Relaxed surfaces of Ba5SrO6 (C2/m)

Miller indices refer to the conventional cell with roughly a = 6.8 Å, b = 11.8 Å, c = 6.8 Å, beta = 109.2°. A slab's termination, or an adsorbate's site, needn't be the most stable one. Unless it was free, the lattice is the bulk crystal's, which may come from another functional.

A (10-1) slab (20 Ba, 24 O and 4 Sr atoms), relaxed in r2SCAN:
48
Lattice="7.7483 0 0 0 11.6362 0 0 0 24.1942" pbc="T T F"
Ba 5.819 1.921 7.987
Ba 1.915 1.978 7.982
Ba 5.805 5.818 7.971
Ba 1.915 9.658 7.982
Ba 5.819 9.715 7.987
O 3.914 0 8.114
O 7.704 0 8.174
O 3.804 3.948 8.182
O 0.06 3.965 8.168
Sr 1.932 5.818 8.173
O 0.06 7.671 8.168
O 3.804 7.688 8.182
Sr 7.745 0 10.636
O 1.856 1.874 10.587
O 5.871 1.877 10.558
O 1.96 5.818 10.625
O 1.856 9.762 10.587
O 5.871 9.759 10.558
Ba 3.859 0 10.695
Ba 3.877 3.892 10.742
Ba 7.729 3.878 10.744
O 5.773 5.818 10.703
Ba 3.877 7.744 10.742
Ba 7.729 7.759 10.744
O 0.014 0 13.491
Ba 1.909 1.926 13.452
Ba 5.806 1.941 13.451
Ba 1.928 5.818 13.499
Ba 1.909 9.71 13.452
Ba 5.806 9.696 13.451
O 3.827 0 13.569
O 3.93 3.944 13.608
O 7.663 3.941 13.636
Sr 5.79 5.818 13.558
O 3.93 7.692 13.608
O 7.663 7.695 13.636
Sr 3.855 0 16.021
O 1.982 1.87 16.013
O 5.726 1.853 16.026
O 5.831 5.818 16.02
O 1.982 9.766 16.013
O 5.726 9.783 16.026
O 1.873 5.818 16.08
Ba 7.73 0 16.223
Ba 3.871 3.84 16.212
Ba 7.715 3.897 16.207
Ba 7.715 7.739 16.207
Ba 3.871 7.796 16.212

A (131) slab (20 Ba, 24 O and 4 Sr atoms), relaxed in r2SCAN:
48
Lattice="8.6644 0 0 -3.4531 10.4026 0 0 0 24.2093" pbc="T T F"
Ba 2.638 0.816 7.984
Ba 7.799 2.585 7.989
Ba 4.364 4.351 7.985
Ba 0.828 6.084 7.987
Ba 2.685 9.519 7.98
O 5.234 1.722 8.179
O 1.709 3.478 8.159
O -1.721 5.289 8.17
O 3.585 6.966 8.187
Sr -2.578 7.791 8.185
O -0.098 8.6 8.176
O -3.419 10.299 8.152
O 2.722 0.894 10.595
Sr 5.215 1.724 10.633
O 7.713 2.551 10.564
O 4.374 4.239 10.593
O 6.068 7.793 10.638
O 2.618 9.612 10.576
Ba 0 0.004 10.727
Ba 1.779 3.461 10.722
O 0.898 6.059 10.678
Ba 3.471 6.913 10.748
Ba 0.041 8.666 10.749
Ba -1.7 5.175 10.756
Ba 2.641 0.868 13.462
O 5.214 1.722 13.531
Ba -0.852 2.606 13.454
Ba 4.333 4.32 13.487
Ba -2.552 7.777 13.483
Ba 2.619 9.518 13.46
O 1.738 3.542 13.616
O -1.6 5.23 13.645
Sr 0.897 6.057 13.576
O 3.39 6.888 13.614
O 0.041 8.572 13.633
O -3.409 10.391 13.572
O 2.528 0.816 16.022
O 7.833 2.492 16.04
O 0.878 6.06 16.03
O 2.757 9.584 16.033
Sr -3.427 10.393 16.024
O 4.403 4.303 16.05
O -2.586 7.884 16.058
Ba 5.284 1.698 16.222
Ba 1.748 3.43 16.225
Ba -1.687 5.196 16.22
Ba 3.474 6.965 16.225
Ba -0.026 8.665 16.229
